Relaxed structures from a DFT study of Al on Zn's site next to interstitial F in InGaZnO4 (P2/m)

They can include metastable forms and reference structures, such as a clean host or a free molecule. Learned potentials proposed many of the starting structures, and made any amorphous part.

A periodic cell (AlFGa24In24O96Zn23), relaxed in HSE06:
169
Lattice="-9.4983 3.2922 -8.6329 -2.0037 -9.8765 8.6329 -7.7547 6.5843 8.6329" pbc="T T T"
O -11.446 4.927 -5.464
O -8.614 3.296 -5.391
In -7.638 1.645 -4.398
In -10.486 0.012 -4.336
In -10.495 3.294 -4.333
O -6.679 0.003 -3.385
O -12.391 3.281 -3.314
O -9.524 -1.619 -3.239
O -9.537 1.656 -3.228
Zn -6.72 0.033 -1.399
Zn -6.706 3.298 -1.366
Ga -9.534 -1.574 -1.288
Zn -12.422 -0.024 -1.33
Ga -3.825 1.637 -1.256
Ga -9.538 1.672 -1.269
Zn -12.425 3.267 -1.32
Ga -9.542 4.937 -1.261
Zn -12.464 6.56 -1.307
O -10.453 -3.191 -1.064
O -10.451 0.041 -1.074
O -4.76 0.008 -1.057
O -10.449 3.3 -1.066
O -7.708 -1.601 -0.931
O -13.441 1.612 -0.921
O -7.709 1.661 -0.941
O -13.494 4.893 -0.923
O -15.309 8.198 0.78
O -9.541 -1.603 0.943
O -3.846 -1.622 0.946
O -3.806 1.644 0.934
O -9.537 1.656 0.947
O -9.516 -4.858 1.042
O -12.532 -3.307 1.028
O -1.072 -0.029 0.95
O -12.487 3.256 1.041
O -9.536 4.932 0.957
O -12.53 6.577 0.992
O -6.8 -3.252 1.082
O -12.515 -0.031 1.056
O -6.816 0.03 1.1
O -6.8 3.295 1.085
O -15.21 4.831 1.121
Zn -10.551 -6.536 1.248
Ga -2.012 -1.642 1.246
Ga -13.426 1.618 1.243
Ga -13.399 4.904 1.247
Zn -16.315 6.47 1.167
Ga -7.691 -4.9 1.261
Zn -4.833 -3.286 1.321
Zn -10.554 -3.241 1.346
Ga -13.445 -1.664 1.252
Ga -7.712 -1.619 1.267
Zn -4.846 0.018 1.333
Ga -7.713 1.664 1.3
Zn -10.548 0.02 1.371
Zn -10.531 3.29 1.383
O -13.463 8.23 3.127
O -7.669 -4.938 3.208
O -13.453 -1.658 3.203
O -7.712 -1.64 3.221
O -1.958 -1.643 3.173
O -13.428 1.641 3.188
O -13.371 4.94 3.187
O -16.384 6.601 3.201
O -10.613 -3.261 3.334
O -4.845 -3.308 3.31
O -4.859 -0.006 3.323
O -7.723 1.677 3.26
O -16.384 3.267 3.265
O -7.71 4.916 3.266
O -10.586 6.579 3.326
O -10.59 0.013 3.358
O -10.554 3.294 3.377
O -4.875 3.292 3.357
In -15.375 4.946 4.165
In -6.755 -6.591 4.299
In -9.626 -4.938 4.265
In -3.88 -4.942 4.325
In -12.503 -3.297 4.33
In -6.748 -3.302 4.32
In -15.372 -1.654 4.345
In -3.874 -1.656 4.311
In -12.504 -0.005 4.323
In -6.76 -0.015 4.318
In -15.373 1.649 4.263
In -3.871 1.634 4.312
In -12.501 3.292 4.313
In -12.506 6.593 4.295
In -9.627 -1.642 4.364
In -9.63 1.645 4.412
In -6.763 3.29 4.402
In -9.635 4.942 4.407
O -8.669 -6.597 5.275
O -2.89 -6.584 5.316
O -14.399 -3.314 5.335
O -8.652 -3.308 5.324
O -2.885 -3.299 5.312
O -14.407 0.018 5.318
O -14.431 3.32 5.26
O -5.82 -8.232 5.425
O -5.795 -4.961 5.443
O -11.543 -4.948 5.42
O -5.783 -1.685 5.438
O -8.638 -0.003 5.377
O -5.791 1.608 5.442
O -17.283 1.689 5.4
O -11.602 4.95 5.436
O -11.565 -1.645 5.462
O -11.593 1.652 5.452
O -8.668 3.28 5.504
Zn -14.478 3.35 7.241
Zn -2.943 -6.596 7.311
Zn -8.706 -3.299 7.309
Zn -14.42 0.057 7.306
Ga -17.25 1.823 7.321
Ga -5.804 -4.987 7.387
Ga -5.776 -1.766 7.38
Ga -11.559 -1.652 7.403
Ga -17.26 -1.356 7.405
Zn -8.678 0.057 7.373
Ga -5.816 1.442 7.351
Ga -11.588 1.674 7.392
Al -8.709 3.292 7.396
F -7.589 4.75 7.364
Ga -11.656 4.925 7.371
Zn -8.706 6.545 7.354
O -6.742 -6.606 7.577
O -6.726 -3.362 7.598
O -12.465 -3.308 7.583
O -6.694 -0.188 7.635
O -12.455 0.008 7.599
O -9.74 1.77 7.597
O -12.546 3.288 7.596
O -9.863 4.766 7.634
O -3.989 -8.236 7.689
O -9.715 -4.946 7.706
O -3.964 -4.948 7.701
O -15.428 -1.606 7.681
O -9.711 -1.642 7.716
O -18.139 0.283 7.65
O -15.443 1.711 7.703
O -7.137 2.54 7.821
O -11.546 1.655 9.535
O -5.787 -4.984 9.576
O -5.764 -1.736 9.608
O -11.558 -1.649 9.558
O -8.821 0.03 9.619
O -8.878 3.32 9.566
O -8.804 -3.306 9.706
O -14.558 0.024 9.657
Ga -15.456 -1.648 9.823
Ga -3.963 -8.237 9.853
Ga -9.711 -4.946 9.926
Ga -9.71 -1.645 9.859
Zn -6.798 -0.066 9.904
Zn -12.574 0.005 9.946
Ga -9.721 1.665 9.899
Zn -6.83 -6.599 9.996
Zn -12.559 -3.3 9.97
Zn -6.817 -3.346 9.972
O -9.706 -1.639 11.81
O -9.706 1.661 11.81
O -12.602 -0.003 11.934
O -6.871 -3.324 11.963
In -11.629 -1.644 12.949
In -8.753 0.017 12.927
In -8.761 -3.28 12.959
O -10.651 -3.272 13.989
O -7.774 -4.926 14.139

A periodic cell (AlFGa24In24O96Zn23), relaxed in DD-r2SCAN (24.7% exact exchange):
169
Lattice="-9.4467 3.2725 -8.5453 -1.9887 -9.8174 8.5453 -7.7065 6.545 8.5453" pbc="T T T"
O -11.381 4.896 -5.408
O -8.566 3.274 -5.336
In -10.428 0.01 -4.286
In -7.597 1.634 -4.347
In -10.436 3.272 -4.285
O -6.644 0 -3.341
O -12.321 3.259 -3.275
O -9.469 -1.612 -3.197
O -9.484 1.644 -3.186
Zn -6.682 0.032 -1.37
Ga -9.482 -1.567 -1.261
Zn -12.35 -0.027 -1.303
Zn -12.351 3.244 -1.296
Zn -6.667 3.279 -1.337
Zn -12.39 6.52 -1.286
Ga -3.805 1.625 -1.233
Ga -9.486 1.661 -1.244
Ga -9.49 4.909 -1.237
O -10.392 0.04 -1.054
O -10.394 -3.175 -1.044
O -4.734 0.006 -1.037
O -10.389 3.281 -1.047
O -7.665 -1.595 -0.916
O -13.367 1.602 -0.909
O -7.667 1.651 -0.925
O -13.411 4.863 -0.911
O -15.222 8.143 0.78
O -9.485 -1.594 0.934
O -3.825 -1.617 0.942
O -1.065 -0.033 0.943
O -9.482 1.647 0.938
O -3.782 1.632 0.928
O -9.481 4.904 0.948
O -9.459 -4.83 1.031
O -12.46 -3.29 1.017
O -12.444 -0.033 1.043
O -12.416 3.235 1.03
O -12.458 6.537 0.985
O -6.761 -3.236 1.069
O -6.778 0.028 1.086
O -6.761 3.276 1.07
O -15.121 4.798 1.102
Zn -10.492 -6.498 1.231
Ga -7.643 -4.875 1.244
Ga -13.366 -1.656 1.235
Ga -7.665 -1.612 1.249
Ga -2 -1.635 1.23
Ga -13.347 1.607 1.227
Ga -13.32 4.873 1.23
Zn -16.223 6.428 1.158
Zn -4.807 -3.271 1.304
Zn -10.496 -3.223 1.325
Zn -10.49 0.02 1.348
Zn -4.821 0.016 1.312
Ga -7.667 1.654 1.278
Zn -10.473 3.271 1.361
O -1.945 -1.635 3.142
O -13.386 8.179 3.099
O -7.623 -4.912 3.174
O -13.374 -1.65 3.169
O -7.667 -1.633 3.187
O -13.349 1.629 3.155
O -7.677 1.666 3.223
O -16.289 3.245 3.232
O -13.295 4.908 3.154
O -7.665 4.886 3.229
O -16.288 6.559 3.171
O -4.816 -3.292 3.277
O -10.551 -3.243 3.297
O -10.528 0.011 3.321
O -4.829 -0.009 3.287
O -10.494 3.273 3.339
O -4.847 3.269 3.32
O -10.525 6.538 3.292
In -15.285 4.913 4.128
In -9.569 -4.91 4.224
In -15.283 1.636 4.222
In -6.716 -6.554 4.26
In -3.856 -4.915 4.287
In -12.429 -3.28 4.287
In -6.708 -3.285 4.278
In -15.283 -1.648 4.303
In -9.57 -1.633 4.321
In -3.851 -1.648 4.269
In -12.43 -0.007 4.281
In -6.718 -0.017 4.275
In -3.848 1.622 4.269
In -12.428 3.27 4.272
In -12.435 6.552 4.255
In -9.573 1.634 4.365
In -6.723 3.267 4.36
In -9.579 4.911 4.363
O -8.619 -6.559 5.231
O -14.347 3.297 5.215
O -2.872 -6.547 5.271
O -14.315 -3.296 5.285
O -8.601 -3.291 5.276
O -2.868 -3.281 5.267
O -14.323 0.014 5.27
O -8.585 -0.002 5.325
O -5.786 -8.185 5.378
O -11.474 -4.92 5.372
O -5.762 -4.933 5.395
O -5.749 -1.676 5.388
O -11.496 -1.636 5.411
O -11.523 1.64 5.401
O -5.753 1.594 5.391
O -17.18 1.676 5.353
O -8.618 3.262 5.449
O -11.536 4.918 5.387
Zn -2.921 -6.561 7.249
Zn -8.651 -3.278 7.246
Zn -14.335 0.051 7.243
Zn -14.39 3.326 7.18
Ga -5.771 -4.959 7.323
Ga -5.742 -1.757 7.314
Ga -11.49 -1.643 7.335
Ga -17.166 -1.362 7.338
Zn -8.623 0.058 7.304
Ga -5.775 1.43 7.288
Ga -11.519 1.66 7.326
Ga -17.148 1.809 7.262
Al -8.657 3.274 7.326
F -7.552 4.727 7.309
Ga -11.593 4.894 7.307
Zn -8.65 6.503 7.289
O -6.7 -6.569 7.509
O -12.39 -3.286 7.512
O -6.685 -3.344 7.529
O -12.382 0.005 7.527
O -9.681 1.758 7.528
O -12.471 3.263 7.525
O -3.964 -8.19 7.613
O -9.657 -4.914 7.632
O -3.94 -4.921 7.626
O -15.342 -1.602 7.603
O -9.653 -1.63 7.636
O -6.654 -0.187 7.563
O -18.031 0.276 7.577
O -15.35 1.696 7.631
O -9.81 4.736 7.563
O -7.085 2.534 7.731
O -11.474 1.641 9.443
O -5.75 -4.956 9.481
O -5.727 -1.728 9.514
O -11.484 -1.639 9.465
O -8.766 0.03 9.524
O -8.821 3.298 9.473
O -8.751 -3.284 9.606
O -14.471 0.018 9.56
Ga -15.365 -1.642 9.723
Ga -3.934 -8.192 9.751
Ga -9.65 -4.915 9.821
Ga -9.648 -1.634 9.759
Zn -6.759 -0.07 9.8
Zn -12.5 0.002 9.842
Ga -9.659 1.654 9.796
Zn -6.79 -6.563 9.886
Zn -12.485 -3.28 9.864
Zn -6.778 -3.329 9.865
O -9.645 -1.63 11.693
O -9.646 1.65 11.693
O -6.828 -3.308 11.841
O -12.525 -0.006 11.814
In -8.706 -3.262 12.832
In -11.557 -1.636 12.823
In -8.697 0.015 12.803
O -10.584 -3.256 13.854
O -7.731 -4.904 14

A periodic cell (AlFGa24In24O96Zn23), relaxed in r2SCAN:
169
Lattice="-9.5138 3.2959 -8.5977 -2.0024 -9.8877 8.5977 -7.7605 6.5918 8.5977" pbc="T T T"
O -8.626 3.299 -5.38
O -11.463 4.931 -5.444
In -7.651 1.645 -4.378
In -10.502 0.01 -4.315
In -10.51 3.295 -4.314
O -6.692 0.001 -3.356
O -12.407 3.281 -3.289
O -9.535 -1.623 -3.214
O -9.548 1.655 -3.206
Zn -6.731 0.033 -1.376
Ga -9.55 -1.577 -1.264
Zn -12.438 -0.026 -1.31
Zn -12.436 3.266 -1.304
Zn -6.716 3.302 -1.344
Zn -12.476 6.566 -1.292
Ga -3.835 1.638 -1.236
Ga -9.553 1.672 -1.25
Ga -9.557 4.942 -1.241
O -10.471 0.041 -1.057
O -10.474 -3.197 -1.047
O -4.775 0.008 -1.039
O -10.466 3.302 -1.049
O -7.715 -1.605 -0.92
O -13.458 1.614 -0.912
O -7.718 1.663 -0.926
O -13.496 4.897 -0.917
O -15.335 8.199 0.785
O -9.554 -1.604 0.935
O -3.859 -1.626 0.947
O -1.069 -0.032 0.94
O -3.813 1.644 0.929
O -9.551 1.657 0.942
O -9.526 -4.858 1.029
O -12.542 -3.313 1.017
O -12.525 -0.033 1.044
O -12.496 3.256 1.032
O -9.55 4.937 0.95
O -12.54 6.583 0.985
O -6.804 -3.257 1.072
O -6.821 0.029 1.088
O -6.803 3.299 1.073
O -15.226 4.824 1.09
Zn -10.564 -6.541 1.233
Ga -7.695 -4.908 1.248
Ga -13.459 -1.668 1.238
Ga -2.017 -1.645 1.23
Ga -13.439 1.617 1.231
Ga -13.41 4.906 1.233
Zn -16.334 6.469 1.164
Zn -4.841 -3.294 1.31
Zn -10.569 -3.243 1.331
Ga -7.718 -1.622 1.255
Zn -4.856 0.018 1.321
Ga -7.72 1.666 1.284
Zn -10.563 0.021 1.354
Zn -10.545 3.293 1.367
O -13.479 8.238 3.113
O -7.678 -4.946 3.191
O -13.469 -1.662 3.185
O -7.722 -1.643 3.205
O -1.959 -1.647 3.156
O -13.444 1.64 3.172
O -7.731 1.677 3.242
O -16.403 3.269 3.245
O -13.392 4.943 3.169
O -7.72 4.92 3.248
O -16.402 6.603 3.178
O -10.625 -3.266 3.31
O -4.85 -3.315 3.29
O -10.602 0.011 3.335
O -4.863 -0.008 3.303
O -4.882 3.292 3.335
O -10.599 6.583 3.306
O -10.568 3.296 3.353
In -15.393 4.948 4.158
In -6.763 -6.601 4.286
In -9.637 -4.945 4.25
In -3.883 -4.95 4.311
In -12.516 -3.304 4.314
In -6.756 -3.307 4.306
In -15.39 -1.66 4.328
In -3.878 -1.66 4.295
In -9.637 -1.645 4.349
In -12.518 -0.007 4.308
In -6.765 -0.016 4.307
In -15.392 1.647 4.251
In -3.876 1.633 4.3
In -12.516 3.293 4.298
In -12.522 6.599 4.281
In -9.641 1.645 4.391
In -6.771 3.289 4.391
In -9.647 4.946 4.391
O -8.681 -6.607 5.268
O -2.893 -6.593 5.309
O -14.415 -3.319 5.324
O -8.662 -3.315 5.315
O -2.887 -3.305 5.304
O -14.424 0.014 5.309
O -14.448 3.321 5.254
O -5.826 -8.243 5.414
O -11.554 -4.956 5.408
O -5.801 -4.969 5.431
O -5.789 -1.688 5.426
O -11.577 -1.649 5.447
O -8.648 -0.003 5.367
O -5.793 1.606 5.433
O -17.301 1.688 5.392
O -11.604 1.651 5.439
O -11.619 4.954 5.423
O -8.682 3.283 5.49
Zn -14.492 3.351 7.228
Zn -2.943 -6.605 7.295
Zn -8.713 -3.303 7.294
Zn -14.436 0.052 7.291
Ga -5.813 1.442 7.349
Ga -17.269 1.822 7.317
F -7.613 4.768 7.34
Zn -8.716 6.556 7.336
Ga -5.813 -4.994 7.371
Ga -5.785 -1.769 7.366
Ga -11.572 -1.656 7.384
Ga -17.286 -1.374 7.385
Zn -8.688 0.053 7.351
Ga -11.601 1.671 7.375
Al -8.718 3.299 7.378
Ga -11.679 4.93 7.357
O -6.755 -6.614 7.559
O -6.739 -3.368 7.58
O -12.482 -3.312 7.564
O -6.709 -0.188 7.613
O -12.473 0.004 7.58
O -18.161 0.277 7.63
O -9.745 1.769 7.579
O -12.564 3.286 7.578
O -9.882 4.771 7.613
O -3.991 -8.244 7.662
O -9.721 -4.952 7.683
O -3.965 -4.954 7.677
O -15.444 -1.614 7.654
O -9.719 -1.645 7.686
O -15.452 1.709 7.68
O -7.13 2.563 7.782
O -5.793 -4.993 9.537
O -11.568 -1.652 9.522
O -11.558 1.653 9.5
O -8.878 3.324 9.521
O -5.769 -1.744 9.567
O -14.568 0.02 9.613
O -8.822 0.029 9.576
O -8.807 -3.31 9.661
Ga -3.962 -8.249 9.808
Ga -15.472 -1.653 9.777
Ga -9.716 -1.647 9.817
Ga -9.726 1.666 9.85
Zn -6.838 -6.61 9.947
Ga -9.717 -4.952 9.879
Zn -6.826 -3.354 9.923
Zn -12.572 -3.305 9.922
Zn -6.806 -0.075 9.859
Zn -12.588 0.001 9.899
O -9.712 -1.642 11.762
O -9.712 1.662 11.76
O -6.875 -3.331 11.907
O -12.613 -0.005 11.879
In -8.767 -3.286 12.913
In -11.639 -1.648 12.901
In -8.758 0.015 12.883
O -10.66 -3.277 13.947
O -7.781 -4.938 14.087

A periodic cell (AlFGa48In48O192Zn47), relaxed in r2SCAN:
337
Lattice="17.2743 0 0 -1.7533 0 -17.1954 -7.7605 13.1835 8.5977" pbc="T T T"
O 14.488 0.008 -16.175
Ga 7.814 1.64 -15.972
Ga 13.579 1.666 -15.984
Zn 10.703 0.001 -15.912
Ga 2.077 1.616 -15.948
O 2.08 1.643 -14.008
O 7.812 1.656 -14.028
O 13.582 1.671 -14.043
O 10.674 0.023 -13.934
O -0.888 3.237 -13.922
O 4.92 3.284 -13.89
O 10.669 3.316 -13.921
In 0.14 4.938 -13.074
In 8.769 0.02 -12.924
In 14.524 0.01 -12.905
In 0.131 1.642 -12.905
In 5.892 1.645 -12.877
In 11.65 1.665 -12.921
In -2.743 3.299 -12.872
In 3.023 3.289 -12.86
In 8.767 3.306 -12.9
In 5.884 4.943 -12.89
In 11.643 4.953 -12.894
In 3.011 6.593 -12.878
O 1.101 0 -11.881
O 6.879 0.002 -11.875
O 12.624 0.021 -11.904
O 1.086 3.319 -11.923
O 6.87 3.298 -11.877
O 12.623 3.308 -11.89
O -4.646 6.598 -11.892
O 1.073 6.575 -11.946
O 6.86 6.594 -11.882
O -1.798 1.64 -11.762
O 9.729 1.672 -11.783
O -1.767 4.955 -11.803
O 9.72 4.954 -11.77
O -1.788 8.246 -11.793
O 3.94 8.244 -11.769
O 9.72 8.233 -11.772
O 3.96 1.641 -11.748
O 3.976 4.946 -11.742
Zn 1.052 3.322 -9.95
Zn 1.045 6.588 -9.964
Zn 1.057 0.013 -9.901
Zn 12.615 0.056 -9.92
Zn 6.817 3.302 -9.899
Zn 12.598 3.32 -9.902
Ga -1.786 4.956 -9.858
Zn -4.675 6.598 -9.909
Zn 6.811 6.596 -9.902
Zn -4.678 9.874 -9.916
Zn 1.052 9.869 -9.941
Zn 6.81 9.884 -9.9
Ga 3.949 1.648 -9.81
Ga -1.794 1.666 -9.824
Ga 9.73 1.716 -9.837
Ga 3.944 4.951 -9.811
Ga 9.715 4.966 -9.828
Ga -1.789 8.236 -9.84
Ga 3.933 8.238 -9.82
Ga 9.714 8.23 -9.829
O -2.703 3.318 -9.653
O -2.703 6.595 -9.654
O 3.03 0 -9.618
O 14.571 0.018 -9.625
O 8.807 0.094 -9.62
O 3.022 3.3 -9.62
O 8.794 3.332 -9.63
O 3.011 6.594 -9.637
O 8.787 6.597 -9.63
O -2.707 9.875 -9.64
O 3.018 9.885 -9.624
O 8.788 9.865 -9.635
O 0.057 1.674 -9.514
O 5.801 1.652 -9.517
O 11.573 1.679 -9.524
O 5.795 4.948 -9.502
O 0.051 4.955 -9.502
O 11.566 4.961 -9.517
O -5.709 8.235 -9.518
O 0.051 8.229 -9.527
O 5.781 8.239 -9.523
O -5.706 11.511 -9.523
O 0.051 11.513 -9.515
O 5.794 11.536 -9.511
O 3.964 1.65 -7.678
O -1.796 1.671 -7.678
O 9.741 1.695 -7.663
O -1.799 4.956 -7.663
O 3.953 4.958 -7.667
O 9.729 4.961 -7.672
O -1.788 8.233 -7.661
O 3.951 8.234 -7.669
O 9.727 8.232 -7.679
O -7.54 11.498 -7.672
O -1.793 11.518 -7.667
O 3.956 11.523 -7.667
O 0.957 0.007 -7.563
O 6.727 3.299 -7.565
O 12.504 3.312 -7.56
O 6.72 6.599 -7.565
O -4.771 9.878 -7.556
O 6.721 9.882 -7.568
O -4.768 13.156 -7.559
O 0.959 13.17 -7.559
O 12.507 0.036 -7.546
O 0.954 3.315 -7.517
O -4.764 6.595 -7.549
O 0.956 6.598 -7.524
O 0.954 9.867 -7.526
Ga 5.817 1.646 -7.373
Ga 0.052 1.661 -7.369
Ga 11.583 1.67 -7.351
Ga 5.809 4.947 -7.372
Ga 11.578 4.953 -7.371
Ga -5.698 8.237 -7.374
Ga 5.8 8.239 -7.361
Ga -5.694 11.519 -7.365
Ga 0.051 11.52 -7.358
Ga 5.81 11.538 -7.381
Zn 2.939 -0.001 -7.301
Zn 14.472 0.022 -7.271
Zn 8.713 0.05 -7.286
Zn -2.802 3.315 -7.257
Zn 2.935 3.299 -7.307
Zn 8.702 3.321 -7.28
Ga 0.041 4.959 -7.343
Zn 2.923 6.598 -7.268
Zn 8.695 6.597 -7.286
Ga 0.047 8.23 -7.32
Zn -2.801 9.875 -7.257
Zn 2.93 9.88 -7.281
Zn 8.697 9.869 -7.287
Zn -8.569 13.138 -7.282
Zn -2.801 13.163 -7.274
Zn -2.796 6.595 -7.243
O 0.037 1.635 -5.422
O 5.812 1.641 -5.431
O 11.57 1.655 -5.409
O 5.805 4.942 -5.429
O 11.559 4.942 -5.43
O 0.023 4.97 -5.382
O -5.725 8.239 -5.436
O 0.03 8.223 -5.353
O 5.795 8.238 -5.416
O -5.71 11.534 -5.421
O 0.047 11.531 -5.41
O 5.814 11.542 -5.438
O 8.656 0.021 -5.304
O 14.428 0.01 -5.289
O 2.909 3.281 -5.325
O 8.653 3.297 -5.301
O 14.429 3.301 -5.275
O -2.82 6.595 -5.253
O 2.88 6.604 -5.281
O 8.642 6.592 -5.309
O -2.841 9.874 -5.274
O 2.891 9.88 -5.294
O 8.65 9.884 -5.308
O -8.614 13.166 -5.304
O -2.844 13.178 -5.291
In 12.523 0.005 -4.279
In 3.884 1.634 -4.308
In 15.399 1.65 -4.26
In 9.637 1.65 -4.285
In 0.994 3.273 -4.343
In 6.752 3.289 -4.291
In 12.511 3.298 -4.293
In 3.882 4.935 -4.325
In 9.625 4.943 -4.3
In 6.747 6.589 -4.286
In 12.498 6.59 -4.324
In 3.881 8.241 -4.274
In 9.623 8.238 -4.301
In -4.771 9.888 -4.31
In 0.998 9.901 -4.276
In 6.753 9.892 -4.298
In -7.641 11.532 -4.291
In -1.876 11.533 -4.268
In 3.889 11.552 -4.333
In -4.753 13.179 -4.289
In -1.884 4.94 -4.219
In 0.984 6.591 -4.245
In -1.892 8.236 -4.195
O -0.877 3.293 -3.254
O 4.847 3.29 -3.286
O 10.607 3.301 -3.281
O 4.843 6.573 -3.274
O 10.594 6.59 -3.299
O -6.675 9.884 -3.288
O 4.853 9.911 -3.29
O 1.966 1.617 -3.195
O 7.703 1.643 -3.168
O 13.462 1.652 -3.155
O 1.957 4.903 -3.214
O 7.696 4.941 -3.17
O 13.424 4.951 -3.173
O -3.881 8.235 -3.185
O 7.691 8.24 -3.167
O -0.895 9.896 -3.238
O -3.818 11.53 -3.164
O 7.699 11.537 -3.17
O 1.985 11.593 -3.206
O -0.911 6.571 -3.117
O 1.978 8.247 -3.116
Zn 16.329 0.009 -1.296
Zn 4.812 3.268 -1.296
Zn 10.567 3.293 -1.302
Zn -0.919 3.359 -1.262
Ga 1.929 4.735 -1.328
Zn 4.77 6.561 -1.292
Zn 10.51 6.581 -1.323
Zn -0.953 9.843 -1.256
Zn 4.839 9.942 -1.307
Zn 10.542 9.893 -1.308
Ga 2.022 11.714 -1.278
Zn -0.937 13.181 -1.298
Ga 1.983 1.531 -1.25
Ga 7.707 1.636 -1.228
Ga 13.466 1.654 -1.217
Ga 7.683 4.935 -1.228
Ga 13.43 4.964 -1.233
Al -0.955 6.585 -1.222
F 0.157 8.049 -1.245
Ga -3.923 8.213 -1.245
Ga 7.681 8.234 -1.225
Ga 1.994 8.519 -1.216
Ga -3.825 11.53 -1.226
Ga 7.705 11.548 -1.23
O 12.549 -0.001 -1.019
O 1.062 3.113 -0.993
O 6.789 3.282 -1.037
O 12.545 3.302 -1.024
O -1.988 5.062 -1.042
O 6.77 6.582 -1.032
O 12.459 6.572 -1.008
O -2.123 8.057 -1.008
O -4.76 9.89 -1.028
O 6.799 9.9 -1.023
O 1.123 10.168 -0.977
O 3.819 1.599 -0.935
O 9.558 1.636 -0.923
O 15.319 1.671 -0.928
O 3.728 4.897 -0.902
O 9.528 4.93 -0.918
O 9.53 8.24 -0.922
O 3.83 8.28 -0.948
O -1.973 11.533 -0.931
O 3.841 11.605 -0.916
O 9.549 11.55 -0.921
O 0.634 5.834 -0.799
O 1.94 8.2 0.787
O 7.719 1.63 0.92
O 13.479 1.655 0.916
O 7.699 4.935 0.933
O 13.489 4.947 0.9
O -1.116 6.618 0.912
O -3.854 8.249 0.946
O 7.696 8.239 0.926
O -1.062 9.846 0.934
O -3.805 11.529 0.917
O 7.707 11.547 0.932
O 1.996 1.565 0.959
O -1.047 3.338 0.968
O 4.75 3.257 1.012
O 10.473 3.294 1.028
O 4.714 6.577 0.979
O 10.447 6.588 1.046
O 4.708 9.902 1.021
O 10.452 9.891 1.03
O 2.004 11.616 1.029
O -1.027 13.179 1.014
O 2.031 4.84 1.242
Ga 9.547 4.938 1.232
Zn 0.941 6.475 1.172
Ga -2.015 8.237 1.236
Ga 3.801 8.233 1.194
Ga 9.545 8.24 1.233
Zn 0.96 9.936 1.236
Ga -1.95 11.527 1.198
Ga 9.554 11.544 1.235
Ga 3.836 11.572 1.25
Zn 0.96 3.225 1.273
Zn 6.709 3.274 1.326
Zn 12.453 3.303 1.294
Ga 3.846 4.906 1.256
Ga -1.957 4.962 1.265
Zn 6.685 6.587 1.311
Zn 12.425 6.582 1.298
Zn -4.851 9.9 1.307
Zn 6.687 9.895 1.308
O 3.799 8.232 3.127
O -1.936 11.516 3.139
O 3.926 4.937 3.2
O 9.56 4.941 3.176
O -1.942 4.958 3.171
O 0.866 6.614 3.197
O -1.955 8.236 3.158
O 9.559 8.243 3.176
O 0.896 9.885 3.221
O 3.849 11.544 3.191
O 9.56 11.532 3.177
O 6.661 6.596 3.292
O 12.415 6.586 3.281
O -4.865 9.884 3.287
O 6.658 9.888 3.29
O -4.853 13.168 3.274
In 1.869 8.23 4.235
In 1.885 11.533 4.244
In -0.983 6.597 4.302
In 10.513 6.593 4.294
In -3.88 8.237 4.287
In 7.634 8.241 4.301
In -0.99 9.882 4.279
In 4.754 9.883 4.29
In 10.512 9.883 4.305
In -3.873 11.523 4.28
In 7.633 11.536 4.308
In -6.756 13.167 4.294
In -0.996 13.174 4.293
O -2.891 9.881 5.296
O 2.839 9.874 5.272
O 8.609 9.886 5.315
O -2.894 13.162 5.295
O 2.849 13.171 5.307
O 8.62 13.177 5.323
O -5.796 11.518 5.42
O -0.034 11.52 5.406
O 5.708 11.529 5.438
Zn -2.918 13.147 7.282
Zn 2.811 13.167 7.285
Ga -5.801 11.491 7.363
Ga -0.04 11.517 7.354
Ga 5.697 11.529 7.374
O -6.727 13.116 7.564
O -0.95 13.16 7.556
